Relaxed structures: Cmcm ScGe2(010) on R3m GeTe(11-20)

7 cells of ScGe2(010) on 4 of GeTe(11-20), with [201] along [1-10-1]; the film is strained by +4.7% and −3.2% in the plane and −0.5% along its normal. The learned potential PET-MAD placed the film on the substrate, for up to three pairs of terminations. DFT then relaxed up to 6 Å on each side of the interface, with the rest of the substrate held and the rest of the film rigid, and the same atoms of each slab alone.

The interface (100 Ge, 28 Sc and 44 Te atoms), relaxed in r2SCAN+rVV10:
172
Lattice="8.639 0 0 0.562 12.0039 0 0 0 50.4" pbc="T T F"
Te 4.105 2.761 7.209
Te 8.424 2.761 7.209
Te 4.386 8.762 7.209
Te 8.705 8.762 7.209
Ge 4.02 0.068 7.479
Ge 8.339 0.068 7.479
Ge 4.301 6.07 7.479
Ge 8.62 6.07 7.479
Ge 2.08 2.937 9.09
Ge 6.399 2.937 9.09
Ge 2.361 8.939 9.09
Ge 6.68 8.939 9.09
Te 2.084 5.783 9.283
Te 6.403 5.783 9.283
Te 2.365 11.785 9.283
Te 6.684 11.785 9.283
Te 4.142 2.795 11.476
Te 8.461 2.795 11.476
Te 4.423 8.796 11.476
Te 8.742 8.796 11.476
Ge 4.233 0.078 11.555
Ge 8.552 0.078 11.555
Ge 4.514 6.08 11.555
Ge 8.833 6.08 11.555
Ge 2.281 2.988 13.54
Ge 6.601 2.988 13.54
Te 2.133 5.795 13.54
Te 6.453 5.795 13.54
Ge 2.562 8.99 13.54
Ge 6.882 8.99 13.54
Te 2.414 11.797 13.54
Te 6.734 11.797 13.54
Te 4.152 2.794 15.628
Te 8.472 2.794 15.628
Ge 4.582 5.989 15.628
Ge 8.901 5.989 15.628
Te 4.433 8.796 15.628
Te 8.753 8.796 15.628
Ge 4.863 11.991 15.628
Ge 9.182 11.991 15.628
Ge 2.281 2.988 17.716
Ge 6.601 2.988 17.716
Te 2.133 5.795 17.716
Te 6.453 5.795 17.716
Ge 2.562 8.99 17.716
Ge 6.882 8.99 17.716
Te 2.414 11.797 17.716
Te 6.734 11.797 17.716
Te 4.152 2.794 19.805
Te 8.472 2.794 19.805
Ge 4.582 5.989 19.805
Ge 8.901 5.989 19.805
Te 4.433 8.796 19.805
Te 8.753 8.796 19.805
Ge 4.863 11.991 19.805
Ge 9.182 11.991 19.805
Ge 2.281 2.988 21.893
Ge 6.601 2.988 21.893
Te 2.133 5.795 21.893
Te 6.453 5.795 21.893
Ge 2.562 8.99 21.893
Ge 6.882 8.99 21.893
Te 2.414 11.797 21.893
Te 6.734 11.797 21.893
Te 4.461 8.829 23.947
Ge 4.847 12 23.936
Te 4.168 2.817 23.968
Te 8.464 2.755 24.024
Ge 0.295 5.974 23.997
Te 8.736 8.782 23.964
Ge 9.192 11.917 23.983
Ge 4.481 6.004 24.074
Ge 2.181 3.097 25.911
Te 2.174 5.84 26.009
Ge 6.715 8.714 26.025
Ge 6.592 2.795 26.089
Te 6.45 5.829 26.109
Ge 2.576 8.973 26.066
Te 2.403 11.788 26.086
Te 6.706 11.888 26.269
Te 8.767 8.812 27.869
Ge 9.056 11.453 27.945
Te 3.958 3.028 28.148
Te 4.46 8.777 28.147
Ge 4.321 0.346 28.358
Te 8.075 2.771 28.539
Ge 5.082 5.773 28.475
Ge 1.073 6.15 29.097
Sc 2.161 3.752 30.437
Sc 7.285 5.373 30.438
Sc 0.672 0.436 30.5
Sc 5.845 2.057 30.496
Sc 3.482 7.154 30.462
Sc 4.904 10.575 30.479
Sc 8.608 8.707 30.674
Ge 7.433 11.434 31.013
Ge 3.235 1.147 31.069
Ge 4.698 4.599 31.141
Ge 6.07 7.951 31.131
Ge 2.384 9.771 31.112
Ge 8.358 2.971 31.47
Ge 1.052 6.207 31.537
Ge 3.945 2.845 32.781
Ge 6.763 9.757 32.814
Ge 3.121 11.449 32.821
Ge 7.552 1.094 32.857
Ge 5.381 6.29 32.871
Ge 1.784 8.082 32.992
Ge 0.342 4.567 33.328
Sc 5.054 0.289 33.526
Sc 6.425 3.702 33.546
Sc 4.289 8.88 33.531
Sc 0.631 10.605 33.543
Sc 1.467 1.968 33.566
Sc 2.911 5.433 33.56
Sc 7.849 7.174 33.568
Ge 3.273 1.149 35.711
Ge 8.29 2.863 35.711
Ge 4.668 4.578 35.711
Ge 1.046 6.293 35.711
Ge 6.063 8.008 35.711
Ge 2.44 9.723 35.711
Ge 7.457 11.438 35.711
Ge 0.759 0.296 35.759
Ge 5.776 2.011 35.759
Ge 2.154 3.726 35.759
Ge 7.171 5.44 35.759
Ge 3.549 7.155 35.759
Ge 8.565 8.87 35.759
Ge 4.943 10.585 35.759
Sc 7.587 1.154 37.94
Sc 3.965 2.869 37.94
Sc 0.343 4.584 37.94
Sc 5.36 6.299 37.94
Sc 1.738 8.014 37.94
Sc 6.755 9.729 37.94
Sc 3.132 11.444 37.94
Ge 5.079 0.297 38.596
Ge 1.457 2.012 38.596
Ge 6.474 3.727 38.596
Ge 2.852 5.442 38.596
Ge 7.869 7.157 38.596
Ge 4.247 8.871 38.596
Ge 0.624 10.586 38.596
Ge 0.76 0.298 40.337
Ge 5.777 2.013 40.337
Ge 2.155 3.728 40.337
Ge 7.172 5.442 40.337
Ge 3.55 7.157 40.337
Ge 8.566 8.872 40.337
Ge 4.944 10.587 40.337
Sc 3.269 1.154 40.879
Sc 8.286 2.869 40.879
Sc 4.664 4.584 40.879
Sc 1.042 6.299 40.879
Sc 6.058 8.014 40.879
Sc 2.436 9.729 40.879
Sc 7.453 11.444 40.879
Ge 5.081 0.302 43.139
Ge 1.459 2.017 43.139
Ge 6.476 3.732 43.139
Ge 2.854 5.447 43.139
Ge 7.871 7.162 43.139
Ge 4.249 8.877 43.139
Ge 0.626 10.591 43.139
Ge 7.592 1.164 43.163
Ge 3.97 2.878 43.163
Ge 0.348 4.593 43.163
Ge 5.364 6.308 43.163
Ge 1.742 8.023 43.163
Ge 6.759 9.738 43.163
Ge 3.137 11.453 43.163

The strained slab of Cmcm ScGe2(010) alone (56 Ge and 28 Sc atoms), relaxed in r2SCAN+rVV10:
84
Lattice="8.639 0 0 0.562 12.0039 0 0 0 25.6" pbc="T T F"
Sc 0.761 0.302 6.657
Sc 5.778 2.017 6.657
Sc 2.156 3.732 6.657
Sc 7.173 5.447 6.657
Sc 3.55 7.161 6.657
Sc 8.567 8.876 6.657
Sc 4.945 10.591 6.657
Ge 3.269 1.159 6.873
Ge 8.286 2.874 6.873
Ge 4.664 4.589 6.873
Ge 1.042 6.304 6.873
Ge 6.059 8.019 6.873
Ge 2.437 9.733 6.873
Ge 7.454 11.448 6.873
Ge 7.589 1.159 8.716
Ge 3.967 2.874 8.716
Ge 0.345 4.589 8.716
Ge 5.362 6.304 8.716
Ge 1.739 8.019 8.716
Ge 6.756 9.733 8.716
Ge 3.134 11.448 8.716
Sc 5.08 0.302 9.381
Sc 1.458 2.017 9.381
Sc 6.475 3.732 9.381
Sc 2.853 5.447 9.381
Sc 7.87 7.162 9.381
Sc 4.248 8.876 9.381
Sc 0.626 10.591 9.381
Ge 3.273 1.156 11.526
Ge 8.289 2.871 11.526
Ge 4.667 4.585 11.526
Ge 1.045 6.3 11.526
Ge 6.062 8.015 11.526
Ge 2.44 9.73 11.526
Ge 7.457 11.445 11.526
Ge 0.758 0.303 11.574
Ge 5.775 2.018 11.574
Ge 2.153 3.733 11.574
Ge 7.17 5.448 11.574
Ge 3.548 7.163 11.574
Ge 8.565 8.877 11.574
Ge 4.943 10.592 11.574
Sc 7.587 1.162 13.755
Sc 3.964 2.877 13.755
Sc 0.342 4.591 13.755
Sc 5.359 6.306 13.755
Sc 1.737 8.021 13.755
Sc 6.754 9.736 13.755
Sc 3.132 11.451 13.755
Ge 5.079 0.305 14.411
Ge 1.456 2.019 14.411
Ge 6.473 3.734 14.411
Ge 2.851 5.449 14.411
Ge 7.868 7.164 14.411
Ge 4.246 8.879 14.411
Ge 0.624 10.594 14.411
Ge 0.759 0.305 16.152
Ge 5.776 2.02 16.152
Ge 2.154 3.735 16.152
Ge 7.171 5.45 16.152
Ge 3.549 7.165 16.152
Ge 8.566 8.879 16.152
Ge 4.944 10.594 16.152
Sc 3.268 1.162 16.694
Sc 8.285 2.877 16.694
Sc 4.663 4.591 16.694
Sc 1.041 6.306 16.694
Sc 6.058 8.021 16.694
Sc 2.436 9.736 16.694
Sc 7.452 11.451 16.694
Ge 5.081 0.31 18.954
Ge 7.591 1.171 18.978
Ge 1.458 2.025 18.954
Ge 3.969 2.886 18.978
Ge 6.475 3.739 18.954
Ge 0.347 4.601 18.978
Ge 2.853 5.454 18.954
Ge 5.364 6.316 18.978
Ge 7.87 7.169 18.954
Ge 1.742 8.03 18.978
Ge 4.248 8.884 18.954
Ge 6.758 9.745 18.978
Ge 0.626 10.599 18.954
Ge 3.136 11.46 18.978

The interface (100 Ge, 28 Sc and 44 Te atoms), relaxed in r2SCAN+rVV10:
172
Lattice="8.639 0 0 0.562 12.0039 0 0 0 50.4" pbc="T T F"
Te 4.105 2.761 7.258
Te 8.424 2.761 7.258
Te 4.386 8.762 7.258
Te 8.705 8.762 7.258
Ge 4.02 0.068 7.527
Ge 8.339 0.068 7.527
Ge 4.301 6.07 7.527
Ge 8.62 6.07 7.527
Ge 2.08 2.937 9.138
Ge 6.399 2.937 9.138
Ge 2.361 8.939 9.138
Ge 6.68 8.939 9.138
Te 2.084 5.783 9.331
Te 6.403 5.783 9.331
Te 2.365 11.785 9.331
Te 6.684 11.785 9.331
Te 4.142 2.795 11.524
Te 8.461 2.795 11.524
Te 4.423 8.796 11.524
Te 8.742 8.796 11.524
Ge 4.233 0.078 11.603
Ge 8.552 0.078 11.603
Ge 4.514 6.08 11.603
Ge 8.833 6.08 11.603
Ge 2.281 2.988 13.588
Ge 6.601 2.988 13.588
Te 2.133 5.795 13.588
Te 6.453 5.795 13.588
Ge 2.562 8.99 13.588
Ge 6.882 8.99 13.588
Te 2.414 11.797 13.588
Te 6.734 11.797 13.588
Te 4.152 2.794 15.676
Te 8.472 2.794 15.676
Ge 4.582 5.989 15.676
Ge 8.901 5.989 15.676
Te 4.433 8.796 15.676
Te 8.753 8.796 15.676
Ge 4.863 11.991 15.676
Ge 9.182 11.991 15.676
Ge 2.281 2.988 17.765
Ge 6.601 2.988 17.765
Te 2.133 5.795 17.765
Te 6.453 5.795 17.765
Ge 2.562 8.99 17.765
Ge 6.882 8.99 17.765
Te 2.414 11.797 17.765
Te 6.734 11.797 17.765
Te 4.152 2.794 19.853
Te 8.472 2.794 19.853
Ge 4.582 5.989 19.853
Ge 8.901 5.989 19.853
Te 4.433 8.796 19.853
Te 8.753 8.796 19.853
Ge 4.863 11.991 19.853
Ge 9.182 11.991 19.853
Ge 2.281 2.988 21.941
Ge 6.601 2.988 21.941
Te 2.133 5.795 21.941
Te 6.453 5.795 21.941
Ge 2.562 8.99 21.941
Ge 6.882 8.99 21.941
Te 2.414 11.797 21.941
Te 6.734 11.797 21.941
Te 8.501 2.77 24.02
Te 4.156 2.884 24.006
Ge 8.912 5.961 24.045
Te 8.808 8.765 23.997
Te 4.464 8.893 24.014
Ge 4.172 0.067 24.139
Ge 9.162 11.972 24.112
Ge 4.398 6.071 24.175
Ge 2.202 3.18 26.013
Ge 2.551 9.215 26.041
Te 2.135 5.88 26.069
Te 2.445 11.9 26.102
Te 6.771 11.877 26.063
Ge 6.632 2.606 26.198
Te 6.32 5.913 26.221
Ge 7.031 8.632 26.206
Te 4.222 3.142 28.02
Te 4.592 9.277 27.998
Te 8.673 2.433 28.136
Te 0.46 8.392 28.261
Ge 4.292 0.47 28.458
Ge 4.671 6.654 28.485
Ge 8.129 5.055 28.622
Ge 8.405 10.977 28.641
Ge 2.825 0.168 30.574
Ge 3.197 6.085 30.612
Ge 5.94 6.853 30.634
Ge 5.52 0.928 30.693
Ge 7.947 1.838 30.689
Ge 4.438 3.43 30.68
Ge 6.811 4.432 30.716
Ge 0.884 5.215 30.7
Ge 4.554 9.813 30.675
Ge 7.104 10.411 30.716
Ge 8.271 7.758 30.773
Ge 2.346 8.482 30.834
Ge 1.001 11.431 30.783
Ge 1.834 2.748 30.953
Sc 3.64 1.779 32.828
Sc 5.01 5.303 32.771
Sc 6.386 8.71 32.79
Sc 2.74 10.454 32.831
Sc 7.209 0.118 32.871
Sc 8.594 3.603 32.865
Sc 1.343 6.952 32.91
Ge 3.858 7.86 33.535
Ge 1.091 1.013 33.571
Ge 6.102 2.712 33.567
Ge 2.508 4.384 33.564
Ge 7.479 6.146 33.595
Ge 8.889 9.564 33.573
Ge 5.269 11.257 33.584
Ge 5.405 0.989 35.268
Ge 1.783 2.704 35.268
Ge 6.8 4.419 35.268
Ge 3.178 6.133 35.268
Ge 8.195 7.848 35.268
Ge 4.573 9.563 35.268
Ge 0.951 11.278 35.268
Sc 2.898 0.133 35.928
Sc 7.915 1.848 35.928
Sc 4.293 3.563 35.928
Sc 0.671 5.277 35.928
Sc 5.688 6.992 35.928
Sc 2.066 8.707 35.928
Sc 7.082 10.422 35.928
Ge 1.089 0.985 38.108
Ge 6.106 2.699 38.108
Ge 2.484 4.414 38.108
Ge 7.501 6.129 38.108
Ge 3.879 7.844 38.108
Ge 8.896 9.559 38.108
Ge 5.273 11.274 38.108
Ge 7.214 0.132 38.156
Ge 3.592 1.847 38.156
Ge 8.609 3.562 38.156
Ge 4.987 5.276 38.156
Ge 1.365 6.991 38.156
Ge 6.382 8.706 38.156
Ge 2.759 10.421 38.156
Sc 5.404 0.986 40.288
Sc 1.782 2.701 40.288
Sc 6.799 4.416 40.288
Sc 3.176 6.131 40.288
Sc 8.193 7.846 40.288
Sc 4.571 9.56 40.288
Sc 0.949 11.275 40.288
Ge 2.895 0.131 41.065
Ge 7.912 1.846 41.065
Ge 4.29 3.561 41.065
Ge 0.667 5.276 41.065
Ge 5.684 6.99 41.065
Ge 2.062 8.705 41.065
Ge 7.079 10.42 41.065
Ge 7.214 0.13 42.903
Ge 3.592 1.844 42.903
Ge 8.609 3.559 42.903
Ge 4.987 5.274 42.903
Ge 1.365 6.989 42.903
Ge 6.382 8.704 42.903
Ge 2.759 10.419 42.903
Sc 1.083 0.989 43.059
Sc 6.1 2.704 43.059
Sc 2.478 4.419 43.059
Sc 7.495 6.134 43.059
Sc 3.873 7.848 43.059
Sc 8.89 9.563 43.059
Sc 5.268 11.278 43.059

The strained slab of Cmcm ScGe2(010) alone (56 Ge and 28 Sc atoms), relaxed in r2SCAN+rVV10:
84
Lattice="8.639 0 0 0.562 12.0039 0 0 0 25.6" pbc="T T F"
Ge 5.92 7.133 6.548
Ge 7.317 10.575 6.55
Ge 3.121 0.28 6.559
Ge 5.532 1.34 6.582
Ge 8.143 1.994 6.558
Ge 1.906 3.071 6.58
Ge 4.535 3.692 6.553
Ge 6.912 4.787 6.572
Ge 0.909 5.431 6.565
Ge 3.293 6.504 6.588
Ge 8.32 8.216 6.577
Ge 2.296 8.847 6.561
Ge 4.678 9.937 6.571
Ge 1.061 11.653 6.585
Sc 7.316 0.349 8.79
Sc 3.696 2.06 8.781
Sc 8.71 3.78 8.778
Sc 5.088 5.491 8.779
Sc 1.466 7.209 8.792
Sc 6.482 8.925 8.769
Sc 2.858 10.637 8.783
Ge 1.188 1.204 9.459
Ge 6.205 2.917 9.46
Ge 2.583 4.63 9.46
Ge 7.597 6.348 9.459
Ge 3.979 8.061 9.459
Ge 8.992 9.776 9.46
Ge 5.371 11.49 9.459
Ge 5.519 1.2 11.184
Ge 1.897 2.915 11.184
Ge 6.914 4.63 11.184
Ge 3.292 6.345 11.184
Ge 8.309 8.06 11.184
Ge 4.687 9.775 11.184
Ge 1.065 11.489 11.184
Sc 3.012 0.344 11.843
Sc 8.029 2.059 11.843
Sc 4.407 3.774 11.843
Sc 0.785 5.489 11.843
Sc 5.801 7.204 11.843
Sc 2.179 8.918 11.843
Sc 7.196 10.633 11.843
Ge 1.203 1.196 14.024
Ge 6.22 2.911 14.024
Ge 2.598 4.626 14.024
Ge 7.615 6.34 14.024
Ge 3.993 8.055 14.024
Ge 9.009 9.77 14.024
Ge 5.387 11.485 14.024
Ge 7.328 0.343 14.072
Ge 3.706 2.058 14.072
Ge 8.723 3.773 14.072
Ge 5.101 5.488 14.072
Ge 1.478 7.203 14.072
Ge 6.495 8.918 14.072
Ge 2.873 10.632 14.072
Sc 5.518 1.198 16.204
Sc 1.896 2.913 16.204
Sc 6.912 4.627 16.204
Sc 3.29 6.342 16.204
Sc 8.307 8.057 16.204
Sc 4.685 9.772 16.204
Sc 1.063 11.487 16.204
Ge 3.009 0.343 16.981
Ge 8.026 2.057 16.981
Ge 4.404 3.772 16.981
Ge 0.781 5.487 16.981
Ge 5.798 7.202 16.981
Ge 2.176 8.917 16.981
Ge 7.193 10.632 16.981
Ge 7.328 0.341 18.819
Ge 3.706 2.056 18.819
Ge 8.723 3.771 18.819
Ge 5.101 5.486 18.819
Ge 1.478 7.2 18.819
Ge 6.495 8.915 18.819
Ge 2.873 10.63 18.819
Sc 1.197 1.2 18.975
Sc 6.214 2.915 18.975
Sc 2.592 4.63 18.975
Sc 7.609 6.345 18.975
Sc 3.987 8.06 18.975
Sc 9.004 9.775 18.975
Sc 5.382 11.49 18.975
